Relaxed structures from a DFT study of Be on Ga's site at the Ga core of the 90° Shockley partial in GaAs (F-43m)

They can include metastable forms and reference structures, such as a clean host or a free molecule. Learned potentials proposed many of the starting structures, and made any amorphous part.

The defect in the dipole's cell (As288BeGa287, charge -1), relaxed in r2SCAN:
576
Lattice="19.6274 -19.6999 0.0151 21.968 19.6999 -0.0305 0 0 16.0337" pbc="T T T"
Ga 22.729 -15.999 0.009
As 15.681 -13.528 0.01
As 22.627 -13.541 0.006
Ga 18.005 -12.707 0.011
As 10.981 -10.246 0.022
As 17.971 -10.247 0.008
Ga 20.293 -9.433 0.006
As 20.327 -6.975 0.006
As 27.203 -6.994 -0.001
Ga 22.644 -6.153 0.002
Ga 29.507 -6.208 0.018
Ga 8.597 -6.106 0.017
Ga 15.706 -6.129 0
As 8.507 -3.651 0.016
As 22.766 -3.692 0
As 29.562 -3.748 0.012
Ga 3.81 -2.864 0.014
Ga 18.192 -2.862 0
Ga 25.085 -2.864 -0.007
As 18.531 -0.42 -0.002
Ga 1.108 0.415 0.021
As 35.445 2.829 0.003
As 21.134 2.871 -0.006
Ga 16.565 3.727 -0.01
Ga 23.462 3.707 -0.007
Ga 37.758 3.714 -0.012
As 30.6 6.109 0.03
As 16.697 6.169 -0.003
As 23.577 6.162 -0.003
Ga 18.983 6.979 -0.005
Ga 25.905 6.977 0.002
Ga 32.938 6.965 0
As 19.016 9.429 0.001
As 25.944 9.439 -0.002
Ga 14.425 10.192 0.019
Ga 21.31 10.259 -0.007
Ga 28.27 10.266 0.01
As 21.276 12.716 -0.01
As 28.247 12.73 -0.006
Ga 16.683 13.457 -0.011
Ga 23.579 13.543 -0.013
As 23.471 15.999 -0.022
Ga 18.846 16.797 -0.021
As 3.449 -0.414 0.075
Ga 7.92 0.403 0.055
Ga 30.584 3.623 0.085
As 14.402 12.635 0.066
Ga 31.871 -3.019 0.214
Ga 13.898 0.685 0.254
As 32.427 -0.628 0.723
Ga 11.658 0.619 1.302
As 34.721 -0.616 1.742
As 12.244 -3.558 1.849
Ga 12.181 -6.037 1.942
As 28.79 -0.475 1.949
Ga 24.324 0.427 1.932
As 10.973 2.937 1.885
Ga 6.512 3.748 1.949
Ga 13.231 3.802 1.908
Ga 8.717 6.997 1.932
As 16.983 -16.814 2.011
Ga 19.29 -15.984 2.015
As 19.173 -13.532 2.012
As 26.053 -13.51 1.985
Ga 14.473 -12.738 2.016
Ga 21.481 -12.716 2.008
As 14.468 -10.256 2.009
As 21.443 -10.261 2.007
As 28.31 -10.268 1.985
Ga 30.623 -9.528 1.99
Ga 9.817 -9.38 2.03
Ga 16.804 -9.427 2.014
Ga 23.746 -9.436 2.006
As 30.607 -7.095 2.004
As 16.842 -6.96 2.019
As 23.771 -6.983 2.005
As 9.83 -6.89 2.016
Ga 26.077 -6.178 2
Ga 19.181 -6.149 2.012
As 5.025 -3.667 2.026
As 19.308 -3.69 2.016
As 26.168 -3.719 1.998
Ga 35.103 -3.037 2.007
Ga 21.644 -2.857 2.001
Ga 28.471 -2.935 2.012
Ga 14.687 -2.786 1.972
As 15.204 -0.376 2.045
As 21.972 -0.409 1.983
Ga 17.497 0.415 2.031
Ga 39.272 0.432 1.971
As 4.25 2.872 1.995
As 17.692 2.87 1.988
As 24.632 2.874 1.987
Ga 34.154 3.579 2.009
Ga 19.996 3.695 1.995
Ga 27.004 3.672 1.997
As 27.085 6.141 2
As 34.101 6.079 1.995
As 13.266 6.227 1.988
As 20.119 6.151 1.999
Ga 29.433 6.949 2.04
Ga 15.567 6.97 1.999
Ga 22.425 6.984 2.001
As 15.577 9.411 2.022
As 22.467 9.443 2
As 29.462 9.436 2.014
Ga 17.863 10.233 2.005
Ga 24.781 10.272 2.001
As 17.828 12.683 2.006
As 24.759 12.733 1.995
Ga 20.112 13.521 1.995
Ga 27.077 13.573 2.001
As 20.002 15.976 1.983
Ga 22.282 16.816 1.98
As 21.957 19.274 1.985
Ga 32.889 -6.311 2.112
Ga 7.348 -2.786 2.062
Ga 4.654 0.423 2.063
As 31.706 2.774 2.138
As 32.853 -3.877 2.238
As 7.036 -0.335 2.2
Ga 31.033 0.398 2.453
As 11.76 -0.355 3.634
Ga 11.2 -2.739 3.913
As 38.074 -0.429 3.914
Ga 27.645 0.405 3.903
Ga 35.691 0.416 3.879
As 14.276 2.876 3.938
Ga 9.869 3.796 3.912
As 9.849 6.229 3.939
As 20.445 -16.823 4.016
Ga 22.741 -15.997 4.018
As 15.678 -13.539 4.015
As 22.624 -13.546 4.013
Ga 18.003 -12.715 4.014
Ga 24.918 -12.728 4.004
As 10.982 -10.255 4.027
As 17.973 -10.256 4.013
As 24.869 -10.28 4.006
Ga 27.167 -9.486 3.994
Ga 13.306 -9.378 4.005
Ga 20.294 -9.44 4.011
As 20.33 -6.983 4.01
As 27.161 -7.05 4.004
As 13.325 -6.89 3.983
Ga 29.471 -6.344 4.008
Ga 22.643 -6.154 4.007
Ga 15.683 -6.097 4.019
Ga 8.674 -5.993 4.027
As 29.462 -3.925 3.999
As 36.234 -3.77 4.031
As 22.762 -3.698 4.003
As 15.778 -3.631 4.025
As 8.702 -3.488 4.031
Ga 3.785 -2.875 4.018
Ga 25.076 -2.876 3.998
Ga 18.162 -2.844 4.017
As 3.445 -0.421 4.016
As 25.347 -0.422 3.973
Ga 1.129 0.421 3.994
Ga 14.06 0.406 4.044
Ga 20.869 0.422 4.022
As 28.146 2.83 4.025
As 21.142 2.873 3.997
As 35.416 2.86 3.996
As 7.58 2.998 3.987
Ga 16.572 3.676 3.998
Ga 23.474 3.702 3.993
Ga 37.756 3.702 3.978
As 16.675 6.134 4.008
As 23.59 6.164 3.999
Ga 12.143 7.003 3.992
Ga 18.972 6.955 4.004
Ga 25.92 6.989 4.001
Ga 32.94 6.952 4.008
As 12.129 9.434 4.007
As 19.007 9.409 4.006
As 25.967 9.459 4
Ga 14.437 10.185 4.034
Ga 21.302 10.247 4.004
Ga 28.298 10.306 4.01
As 21.269 12.705 4
As 28.306 12.789 3.999
Ga 16.685 13.477 4.018
Ga 23.569 13.532 3.996
As 23.454 15.987 3.987
Ga 18.848 16.817 3.98
As 18.523 -0.403 4.074
Ga 30.566 3.615 4.132
As 30.595 6.102 4.073
As 14.421 12.617 4.077
Ga 31.67 -3.047 4.241
Ga 8.077 0.609 4.288
As 31.154 -0.641 4.77
Ga 10.315 0.6 5.33
As 28.851 -0.625 5.762
As 34.775 -0.48 5.927
Ga 39.251 0.42 5.928
As 10.941 2.924 5.903
As 16.962 -16.823 6.016
Ga 19.278 -15.996 6.02
As 19.164 -13.54 6.021
As 26.048 -13.507 6.024
Ga 14.51 -12.696 6.019
Ga 21.475 -12.725 6.019
As 21.435 -10.269 6.017
As 28.311 -10.265 6.001
As 14.486 -10.228 6.006
Ga 30.614 -9.494 6.029
Ga 9.817 -9.385 6.03
Ga 16.819 -9.416 6.015
Ga 23.738 -9.447 6.009
As 30.604 -7.061 6.038
As 16.855 -6.956 6.01
As 23.758 -6.996 6.012
As 9.829 -6.895 6.029
Ga 26.064 -6.208 6.01
Ga 19.19 -6.148 6.013
Ga 12.177 -6.043 6.009
As 26.129 -3.759 6.01
As 5 -3.696 6.015
As 19.318 -3.694 6.009
As 12.232 -3.558 6.007
Ga 28.428 -3.031 5.985
Ga 21.653 -2.862 6.009
Ga 35.077 -2.945 6.018
Ga 7.309 -2.807 6.015
As 21.987 -0.415 6.018
Ga 24.303 0.439 5.998
As 4.239 2.876 6.013
As 17.689 2.865 6.011
As 24.612 2.885 6.008
Ga 13.235 3.707 5.969
Ga 20.004 3.684 6.004
Ga 26.969 3.7 6.001
Ga 34.234 3.695 6.038
Ga 6.507 3.752 6.018
As 20.117 6.145 6.009
As 13.255 6.157 5.989
As 27.074 6.162 6.013
As 34.155 6.158 6.011
Ga 15.552 6.949 6.016
Ga 8.716 6.994 5.961
Ga 22.426 6.974 6.004
Ga 29.417 6.977 6.049
As 15.572 9.394 6.038
As 22.465 9.433 6.006
As 29.456 9.454 6.022
Ga 17.864 10.215 6.011
Ga 24.779 10.258 6.005
As 17.836 12.663 6.01
As 24.749 12.717 5.999
Ga 20.113 13.527 6.002
Ga 27.065 13.55 5.997
As 20.004 15.987 5.989
Ga 22.286 16.826 5.99
As 21.976 19.287 5.965
Ga 32.898 -6.297 6.092
Ga 14.645 -2.77 6.056
As 6.753 -0.399 6.096
Ga 4.474 0.413 6.055
Ga 17.324 0.421 6.072
As 32.866 -3.861 6.172
As 14.931 -0.323 6.197
As 31.907 2.826 6.152
Ga 32.549 0.443 6.459
As 10.203 -0.382 7.641
Ga 10.818 -2.766 7.916
As 25.506 -0.421 7.938
Ga 27.897 0.418 7.897
Ga 35.928 0.392 7.883
Ga 9.884 3.765 7.931
As 20.436 -16.824 8.028
Ga 22.732 -15.998 8.029
As 15.681 -13.528 8.027
As 22.628 -13.54 8.024
Ga 18.005 -12.707 8.027
Ga 24.913 -12.683 8.017
As 10.981 -10.246 8.039
As 17.971 -10.246 8.024
As 24.882 -10.239 8.016
Ga 13.316 -9.407 8.015
Ga 20.294 -9.434 8.022
Ga 27.188 -9.444 8.006
As 20.327 -6.975 8.022
As 27.203 -6.994 8.016
As 13.356 -6.935 7.992
Ga 22.645 -6.153 8.018
Ga 29.508 -6.211 8.037
Ga 8.596 -6.108 8.035
Ga 15.705 -6.127 8.019
As 36.226 -3.797 8.005
As 8.505 -3.653 8.036
As 15.831 -3.671 8.017
As 22.766 -3.692 8.017
As 29.563 -3.749 8.029
Ga 3.81 -2.863 8.032
Ga 18.192 -2.863 8.018
Ga 25.085 -2.864 8.009
As 18.532 -0.42 8.02
As 38.224 -0.436 7.965
Ga 1.109 0.416 8.039
Ga 20.85 0.423 8.001
As 35.445 2.829 8.02
As 7.635 2.879 8
As 21.13 2.872 8.017
As 28.182 2.858 7.982
As 14.35 3.005 8.021
Ga 16.633 3.743 8.02
Ga 23.461 3.707 8.012
Ga 37.758 3.714 8.004
As 30.6 6.109 8.047
As 9.843 6.201 7.962
As 16.705 6.181 8.024
As 23.577 6.162 8.015
Ga 12.145 6.965 7.999
Ga 18.995 6.985 8.016
Ga 25.905 6.977 8.019
Ga 32.938 6.965 8.016
As 12.134 9.4 8.004
As 19.019 9.434 8.02
As 25.944 9.439 8.015
Ga 14.428 10.195 8.044
Ga 21.314 10.262 8.011
Ga 28.27 10.266 8.027
As 21.278 12.718 8.007
As 28.246 12.729 8.011
Ga 16.684 13.459 8.008
Ga 23.58 13.544 8.005
As 23.472 16 7.995
Ga 18.846 16.798 7.996
As 3.45 -0.413 8.097
Ga 7.912 0.399 8.079
Ga 30.583 3.623 8.101
As 14.402 12.638 8.085
Ga 31.871 -3.02 8.232
Ga 13.886 0.623 8.288
As 32.427 -0.628 8.74
Ga 11.644 0.616 9.331
As 34.721 -0.616 9.759
As 12.244 -3.556 9.873
Ga 24.324 0.427 9.949
As 10.974 2.935 9.919
As 16.983 -16.814 10.028
Ga 19.29 -15.984 10.032
As 19.173 -13.532 10.028
As 26.051 -13.507 10.005
Ga 14.473 -12.738 10.033
Ga 21.481 -12.716 10.026
As 14.468 -10.256 10.026
As 21.443 -10.261 10.023
As 28.309 -10.266 10.006
Ga 30.622 -9.528 10.026
Ga 9.817 -9.38 10.047
Ga 16.804 -9.427 10.031
Ga 23.746 -9.436 10.024
As 30.607 -7.094 10.026
As 16.842 -6.96 10.035
As 23.771 -6.983 10.022
As 9.83 -6.89 10.034
Ga 26.077 -6.178 10.018
Ga 19.181 -6.149 10.028
Ga 12.181 -6.036 9.961
As 5.026 -3.665 10.044
As 19.308 -3.69 10.033
As 26.168 -3.719 10.014
Ga 35.104 -3.037 10.025
Ga 21.644 -2.857 10.018
Ga 28.471 -2.935 10.029
Ga 14.686 -2.783 10.003
As 28.79 -0.475 9.965
As 21.972 -0.409 10.001
Ga 17.493 0.417 10.049
Ga 39.272 0.432 9.988
As 4.249 2.873 10.018
As 17.694 2.872 10.036
As 24.632 2.874 10.004
Ga 34.154 3.579 10.025
Ga 19.997 3.695 10.026
Ga 27.003 3.672 10.014
Ga 6.509 3.752 9.985
Ga 13.232 3.798 10.04
As 27.085 6.141 10.017
As 34.101 6.079 10.012
As 13.264 6.226 10.026
As 20.12 6.151 10.022
Ga 8.715 7 9.97
Ga 15.566 6.97 10.035
Ga 22.425 6.984 10.02
As 15.577 9.411 10.044
As 22.467 9.444 10.018
As 29.462 9.436 10.031
Ga 17.863 10.233 10.026
Ga 24.781 10.272 10.018
As 17.828 12.684 10.024
As 24.759 12.734 10.013
Ga 20.112 13.521 10.013
Ga 27.078 13.574 10.019
As 20.002 15.976 10
Ga 22.282 16.816 9.997
As 21.957 19.274 10.002
Ga 32.889 -6.31 10.132
Ga 7.349 -2.782 10.084
As 15.201 -0.374 10.094
Ga 4.659 0.424 10.085
Ga 29.433 6.949 10.058
As 7.043 -0.33 10.231
As 31.706 2.775 10.154
As 32.853 -3.876 10.255
Ga 31.033 0.398 10.47
As 11.763 -0.346 11.661
Ga 11.2 -2.726 11.934
As 38.074 -0.429 11.931
Ga 27.645 0.406 11.92
Ga 35.691 0.416 11.896
As 20.443 -16.823 12.034
Ga 22.738 -15.997 12.038
As 15.677 -13.54 12.032
As 22.623 -13.546 12.031
Ga 18.003 -12.716 12.031
Ga 24.917 -12.727 12.025
As 10.982 -10.256 12.044
As 17.973 -10.257 12.03
As 24.869 -10.279 12.024
Ga 27.166 -9.485 12.016
Ga 13.306 -9.379 12.022
Ga 20.294 -9.44 12.028
As 20.33 -6.983 12.027
As 27.16 -7.049 12.022
As 13.326 -6.891 12
Ga 29.47 -6.341 12.028
Ga 22.643 -6.154 12.023
Ga 15.683 -6.099 12.037
Ga 8.675 -5.991 12.045
As 29.461 -3.923 12.017
As 36.234 -3.771 12.048
As 22.762 -3.698 12.019
As 15.78 -3.635 12.047
As 8.704 -3.487 12.049
Ga 3.784 -2.875 12.036
Ga 25.075 -2.876 12.015
Ga 18.162 -2.843 12.034
As 3.445 -0.421 12.034
As 25.347 -0.422 11.99
Ga 1.129 0.421 12.012
Ga 20.867 0.421 12.039
As 28.146 2.83 12.041
As 21.146 2.872 12.022
As 35.415 2.86 12.013
As 7.596 3.006 12.012
Ga 16.513 3.666 12.029
Ga 23.476 3.702 12.012
Ga 37.755 3.702 11.995
Ga 9.898 3.787 11.984
As 16.669 6.127 12.036
As 9.859 6.225 11.96
As 23.591 6.164 12.017
Ga 18.961 6.951 12.024
Ga 25.92 6.989 12.018
Ga 32.94 6.952 12.025
As 12.132 9.417 12.032
As 19.005 9.406 12.024
As 25.967 9.459 12.018
Ga 21.299 10.246 12.022
Ga 28.298 10.306 12.027
As 21.268 12.703 12.017
As 28.307 12.79 12.016
Ga 16.684 13.475 12.036
Ga 23.568 13.532 12.014
As 23.454 15.987 12.004
Ga 18.848 16.817 11.997
As 18.521 -0.402 12.092
Ga 14.052 0.474 12.074
As 14.202 2.938 12.108
Ga 30.567 3.615 12.149
As 30.595 6.102 12.09
Ga 12.164 6.979 12.063
Ga 14.434 10.182 12.059
As 14.42 12.615 12.095
Ga 31.669 -3.046 12.259
Ga 8.103 0.621 12.32
As 31.154 -0.64 12.786
Ga 10.349 0.674 13.358
As 28.851 -0.623 13.779
As 34.775 -0.48 13.944
Ga 39.25 0.42 13.945
As 11.097 2.96 13.914
As 16.96 -16.823 14.033
Ga 19.275 -15.996 14.037
As 19.163 -13.54 14.038
As 26.051 -13.507 14.042
Ga 14.51 -12.696 14.036
Ga 21.474 -12.725 14.037
As 21.434 -10.268 14.035
As 28.313 -10.268 14.018
As 14.486 -10.229 14.023
Ga 30.617 -9.496 14.046
Ga 9.817 -9.385 14.047
Ga 16.819 -9.418 14.032
Ga 23.737 -9.447 14.026
As 16.856 -6.959 14.027
As 23.757 -6.996 14.029
As 9.829 -6.895 14.046
Ga 26.063 -6.207 14.027
Ga 19.191 -6.149 14.03
Ga 12.177 -6.04 14.025
As 26.128 -3.759 14.027
As 5 -3.696 14.032
As 19.318 -3.694 14.025
As 12.233 -3.557 14.023
Ga 28.427 -3.029 14.002
Ga 21.653 -2.863 14.026
Ga 35.077 -2.946 14.035
Ga 7.308 -2.805 14.03
As 21.987 -0.416 14.034
Ga 24.303 0.438 14.014
As 4.24 2.876 14.03
As 17.677 2.87 14.029
As 24.615 2.884 14.025
Be 13.223 3.725 13.979
Ga 19.991 3.681 14.021
Ga 26.971 3.7 14.018
Ga 6.509 3.751 14.035
As 13.251 6.003 14.002
As 20.114 6.142 14.025
As 27.074 6.162 14.03
As 34.154 6.157 14.028
Ga 15.496 6.918 14.034
Ga 8.723 6.989 13.98
Ga 22.423 6.972 14.021
As 22.464 9.432 14.023
As 29.456 9.454 14.039
Ga 17.852 10.203 14.028
Ga 24.778 10.257 14.021
As 17.833 12.655 14.027
As 24.749 12.716 14.016
Ga 20.108 13.522 14.019
Ga 27.065 13.55 14.014
As 20.002 15.983 14.006
Ga 22.284 16.824 14.006
As 21.974 19.285 13.981
As 30.604 -7.062 14.055
Ga 32.898 -6.297 14.108
Ga 14.644 -2.761 14.071
As 6.76 -0.398 14.109
Ga 4.479 0.413 14.07
Ga 17.314 0.428 14.088
Ga 34.234 3.694 14.055
Ga 29.417 6.977 14.066
As 15.563 9.372 14.055
As 32.866 -3.86 14.189
As 14.923 -0.318 14.211
As 31.907 2.826 14.168
Ga 32.549 0.443 14.476
As 10.211 -0.372 15.649
Ga 10.818 -2.756 15.926
Ga 27.897 0.418 15.915
Ga 35.928 0.392 15.9
As 14.27 3.058 15.882
Ga 9.919 3.747 15.888
As 20.434 -16.825 16.043
Ga 24.913 -12.684 16.031
As 24.882 -10.239 16.032
Ga 13.316 -9.407 16.032
Ga 27.189 -9.445 16.02
As 13.357 -6.936 16.007
As 36.225 -3.798 16.021
As 15.833 -3.675 16.026
As 25.506 -0.421 15.955
As 38.224 -0.436 15.982
Ga 20.849 0.422 16.017
As 7.656 2.881 16.006
As 28.183 2.858 16
As 9.854 6.189 15.973
Ga 12.166 6.939 15.96
As 12.137 9.382 16.012
